Relaxed surfaces of NaSr5Mn6O18 (P63/mcm)

Miller indices refer to the conventional cell with roughly a = 9.4 Å, c = 9.0 Å. A slab's termination, or an adsorbate's site, needn't be the most stable one. Unless it was free, the lattice is the bulk crystal's, which may come from another functional.

A (10-10) slab (24 Mn, 4 Na, 72 O and 20 Sr atoms), relaxed in r2SCAN with the first 48 atoms held:
120
Lattice="9.0408 0 0 0 9.3926 0 0 0 31.6684" pbc="T T F"
O 6.781 0.863 12.97
O 2.26 8.53 12.97
O 0 2.372 13.095
O 4.52 2.372 13.095
O 0 7.021 13.095
O 4.52 7.021 13.095
O 2.26 3.844 13.23
O 6.781 5.549 13.23
Na 0 0 14.465
Na 4.52 0 14.465
O 2.26 1.726 14.465
Mn 1.009 3.117 14.465
Mn 3.512 3.117 14.465
Sr 6.781 3.076 14.465
O 0 4.696 14.465
O 4.52 4.696 14.465
Sr 2.26 6.316 14.465
Mn 5.529 6.275 14.465
Mn 8.032 6.275 14.465
O 6.781 7.667 14.465
O 2.26 3.844 15.7
O 6.781 5.549 15.7
O 0 2.372 15.834
O 4.52 2.372 15.834
O 0 7.021 15.834
O 4.52 7.021 15.834
O 6.781 0.863 15.959
O 2.26 8.53 15.959
Sr 2.26 1.538 17.129
Sr 6.781 7.855 17.129
O 0 0 17.204
O 4.52 0 17.204
Mn 5.529 1.559 17.164
Mn 8.032 1.559 17.164
O 6.781 2.992 17.176
Sr 0 4.696 17.176
Sr 4.52 4.696 17.176
O 2.26 6.401 17.176
Mn 1.009 7.834 17.164
Mn 3.512 7.834 17.164
O 6.781 0.852 18.411
O 2.26 8.54 18.411
O 0 2.348 18.532
O 4.52 2.348 18.532
O 0 7.044 18.532
O 4.52 7.044 18.532
O 2.26 3.844 18.652
O 6.781 5.549 18.652
O 4.762 2.27 7.889
O 0.242 7.123 7.889
O 2.346 3.896 7.974
O 6.865 5.496 7.973
Mn 3.675 3.09 8.883
Mn 8.195 6.301 8.883
O 2.305 1.713 9.05
O 6.825 7.679 9.05
O 9.028 4.626 9.067
O 4.508 4.766 9.068
Sr 4.548 0.13 9.249
Mn 1.163 3.189 9.207
Sr 6.768 3.294 9.22
Sr 2.247 6.099 9.221
Mn 5.684 6.203 9.207
Sr 0.027 9.261 9.249
O 8.959 2.227 10.187
O 4.438 7.165 10.187
O 4.472 2.447 10.448
O 8.993 6.946 10.448
O 6.737 0.862 10.462
O 2.131 3.87 10.489
O 6.653 5.522 10.488
O 2.217 8.53 10.462
O 4.498 0.027 11.724
O 9.018 9.365 11.724
Mn 5.527 1.581 11.8
Mn 8.028 1.551 11.769
O 6.808 2.995 11.758
Sr 4.445 4.676 11.839
Sr 8.967 4.716 11.839
O 2.288 6.397 11.759
Mn 1.007 7.812 11.8
Mn 3.508 7.842 11.769
Sr 2.268 1.552 11.878
Sr 6.789 7.84 11.878
Sr 4.42 0.008 19.801
Sr 8.937 9.385 19.801
O 2.304 1.71 19.876
Mn 1.021 3.113 19.868
Sr 6.807 3.135 19.862
Mn 3.521 3.156 19.916
O 4.5 4.739 19.895
O 9.02 4.654 19.896
Mn 8.041 6.237 19.916
Sr 2.286 6.258 19.861
Mn 5.542 6.279 19.867
O 6.824 7.683 19.876
O 6.59 0.739 21.075
O 2.212 3.804 21.147
O 6.732 5.59 21.147
O 2.067 8.655 21.072
O 8.994 2.131 21.182
O 4.47 7.259 21.182
O 4.474 2.434 21.407
O 8.994 6.96 21.406
Na 0.351 4.679 22.332
Na 4.871 4.716 22.331
Sr 2.314 1.444 22.441
Mn 5.723 1.464 22.38
Mn 1.202 7.931 22.378
Sr 6.834 7.951 22.441
O 6.863 2.924 22.505
O 2.339 6.471 22.506
O 4.563 0.058 22.659
O 0.043 9.332 22.662
Mn 8.266 1.699 22.771
Mn 3.746 7.697 22.771
O 6.951 0.813 23.598
O 2.431 8.583 23.596
O 0.246 2.508 23.754
O 4.766 6.887 23.753

A (10-10) slab (24 Mn, 4 Na, 72 O and 20 Sr atoms, net moment 0.9 μB), relaxed in r2SCAN with the first 48 atoms held:
120
Lattice="9.0408 0 0 0 9.3926 0 0 0 31.534" pbc="T T F"
O 6.781 0.863 12.97
O 2.26 8.53 12.97
O 0 2.372 13.095
O 4.52 2.372 13.095
O 0 7.021 13.095
O 4.52 7.021 13.095
O 2.26 3.844 13.23
O 6.781 5.549 13.23
Na 0 0 14.465
Na 4.52 0 14.465
O 2.26 1.726 14.465
Mn 1.009 3.117 14.465
Mn 3.512 3.117 14.465
Sr 6.781 3.076 14.465
O 0 4.696 14.465
O 4.52 4.696 14.465
Sr 2.26 6.316 14.465
Mn 5.529 6.275 14.465
Mn 8.032 6.275 14.465
O 6.781 7.667 14.465
O 2.26 3.844 15.7
O 6.781 5.549 15.7
O 0 2.372 15.834
O 4.52 2.372 15.834
O 0 7.021 15.834
O 4.52 7.021 15.834
O 6.781 0.863 15.959
O 2.26 8.53 15.959
Sr 2.26 1.538 17.129
Sr 6.781 7.855 17.129
O 0 0 17.204
O 4.52 0 17.204
Mn 5.529 1.559 17.164
Mn 8.032 1.559 17.164
O 6.781 2.992 17.176
Sr 0 4.696 17.176
Sr 4.52 4.696 17.176
O 2.26 6.401 17.176
Mn 1.009 7.834 17.164
Mn 3.512 7.834 17.164
O 6.781 0.852 18.411
O 2.26 8.54 18.411
O 0 2.348 18.532
O 4.52 2.348 18.532
O 0 7.044 18.532
O 4.52 7.044 18.532
O 2.26 3.844 18.652
O 6.781 5.549 18.652
O 2.26 3.859 7.864
O 6.781 5.533 7.864
O 4.705 2.241 8.018
O 8.857 2.241 8.018
O 0.184 7.151 8.018
O 4.336 7.151 8.018
O 2.26 1.671 8.938
Mn 0.991 3.093 8.906
Mn 3.53 3.093 8.906
Mn 5.511 6.299 8.906
Mn 8.05 6.299 8.906
O 6.781 7.721 8.938
Sr 6.781 3.287 9.128
O 0 4.696 9.082
O 4.521 4.696 9.082
Sr 2.26 6.106 9.128
Sr 0 0 9.154
Sr 4.521 0 9.154
O 2.26 3.765 10.271
O 6.781 5.628 10.271
O 6.781 0.885 10.458
O 0.087 2.383 10.473
O 4.434 2.383 10.473
O 4.607 7.01 10.473
O 8.954 7.01 10.473
O 2.26 8.508 10.458
O 0 0 11.715
O 4.52 0 11.715
Sr 0 4.696 11.737
Sr 4.52 4.696 11.737
Sr 2.26 1.577 11.785
Mn 5.524 1.567 11.77
Mn 8.037 1.567 11.77
O 6.781 3.003 11.75
O 2.26 6.39 11.75
Mn 1.004 7.826 11.77
Mn 3.516 7.826 11.77
Sr 6.781 7.816 11.785
Sr 0.051 9.365 19.723
Sr 4.47 9.365 19.723
Sr 6.781 3.196 19.837
O 0.008 4.693 19.838
O 4.512 4.693 19.838
Sr 2.26 6.255 19.796
O 2.26 1.69 19.871
Mn 1.012 3.139 19.871
Mn 3.508 3.139 19.871
Mn 5.535 6.248 19.888
Mn 8.026 6.248 19.888
O 6.781 7.7 19.892
O 2.26 3.843 21.136
O 6.781 5.536 21.124
O 2.26 8.558 21.15
O 6.781 0.862 21.231
O 0.084 2.399 21.386
O 4.437 2.399 21.386
O 4.61 6.991 21.361
O 8.951 6.991 21.361
Na 0.272 4.773 22.144
Na 4.249 4.773 22.144
Sr 2.26 1.4 22.326
Sr 6.781 7.905 22.352
Mn 5.583 1.484 22.485
Mn 7.978 1.484 22.485
Mn 1.057 7.871 22.524
Mn 3.464 7.871 22.524
O 4.525 0.011 22.566
O 9.036 0.011 22.566
O 6.781 2.9 22.597
O 2.26 6.429 22.606
O 6.781 0.733 23.68
O 2.26 8.628 23.7

A (10-11) slab (24 Mn, 4 Na, 72 O and 20 Sr atoms, net moment 3.8 μB), relaxed in r2SCAN with the first 45 atoms held:
120
Lattice="9.3926 0 0 4.6963 12.1615 0 0 0 27.4043" pbc="T T F"
O 5.549 4.481 11.552
O 6.422 10.481 11.642
Sr 11.013 10.481 11.642
O 10.245 4.32 11.731
Mn 1.559 2.555 11.821
O 2.372 0.916 12.135
O 7.021 0.916 12.135
Sr 9.393 6.987 12.146
O 4.696 6.969 12.166
Mn 7.813 11.412 12.479
O 2.992 3.494 12.649
O 8.54 9.655 12.56
Sr 7.855 3.462 12.685
Mn 3.138 7.745 12.811
O 3.833 9.482 12.753
Na 0 0 13.153
O 4.696 0 13.153
O 2.348 6.081 13.153
O 7.044 6.081 13.153
Mn 10.951 4.416 13.495
O 10.256 2.68 13.554
Sr 6.234 8.699 13.622
O 5.549 2.506 13.747
O 11.097 8.668 13.657
Mn 6.275 0.75 13.828
O 9.393 5.192 14.141
Sr 4.696 5.174 14.161
O 7.068 11.245 14.171
O 11.717 11.245 14.171
Mn 12.53 9.606 14.485
O 3.844 7.842 14.575
Sr 3.076 1.68 14.665
O 7.667 1.68 14.665
Mn 7.834 5.916 14.845
O 8.54 7.68 14.755
O 2.372 4.276 15.159
O 7.021 4.276 15.159
O 4.696 10.329 15.19
Sr 9.393 10.348 15.169
Mn 6.275 2.611 15.502
O 5.549 0.854 15.583
Sr 10.931 6.822 15.708
O 6.401 6.854 15.673
O 0.863 0.681 15.776
Mn 6.255 11.106 15.835
O 10.196 7.554 7.596
O 2.18 4.203 7.752
O 3.227 1.402 7.922
Mn 11.122 6.075 7.908
O 7.335 4.683 8.216
O 4.517 10.251 8.329
Mn 3.172 2.947 8.496
Sr 9.338 11.057 8.466
O 3.014 7.008 8.554
O 8.609 0.725 8.711
Sr 7.719 7.144 8.715
Mn 12.727 11.196 8.923
O 4.636 3.548 9.02
O 7.252 9.789 9.048
O 11.417 9.809 8.961
Sr 9.29 3.649 9.301
Mn 10.975 8.091 9.372
O 10.327 6 9.464
O 6.393 0.114 9.622
Mn 6.388 4.43 9.665
O 5.592 6.117 9.694
Sr 6.174 12.131 9.773
O 2.326 2.738 9.996
O 9.387 8.624 10.084
O 7.088 2.722 10.154
Mn 7.769 1.048 10.439
Na 4.811 8.879 10.43
O 13.204 11.375 10.617
O 7.721 5.316 10.654
Sr 3.26 5.396 10.721
O 8.56 11.349 10.698
Mn 7.804 9.55 10.758
O 11.764 7.915 11.03
O 9.423 1.789 11.062
O 7.036 7.899 11.094
Sr 4.786 1.971 11.329
Mn 6.253 6.212 11.47
Na 9.452 3.029 15.897
O 4.709 3.399 16.227
O 7.048 9.441 16.18
O 11.706 9.363 16.218
O 8.51 6.028 16.615
Mn 7.778 7.764 16.574
Sr 12.673 12.063 16.607
O 7.72 12.005 16.682
Mn 3.128 4.093 16.876
O 3.883 5.914 17.036
O 2.335 2.467 17.149
Sr 4.723 8.458 17.05
O 7.076 2.395 17.203
O 9.358 8.585 17.294
Mn 1.579 0.745 17.621
O 5.599 11.152 17.619
Sr 6.333 5.042 17.692
O 11.005 5.058 17.685
O 10.311 11.165 17.801
Mn 10.938 9.219 17.925
Sr 4.663 1.473 17.999
O 6.923 7.644 18.187
O 11.724 7.586 18.296
O 9.401 1.52 18.357
O 3.726 4.144 18.636
Mn 2.822 5.919 18.627
Sr 7.806 10.224 18.58
O 12.455 10.215 18.632
Mn 7.792 2.363 18.827
Na 9.183 6.322 18.777
O 2.562 0.703 19.14
O 8.617 3.951 19.072
Mn 11.207 11.193 19.344
O 6.89 0.754 19.415
Sr 1.57 3.122 19.51
O 6.529 3.33 19.632
O 10.264 9.668 19.679
O 2.473 5.602 20.193
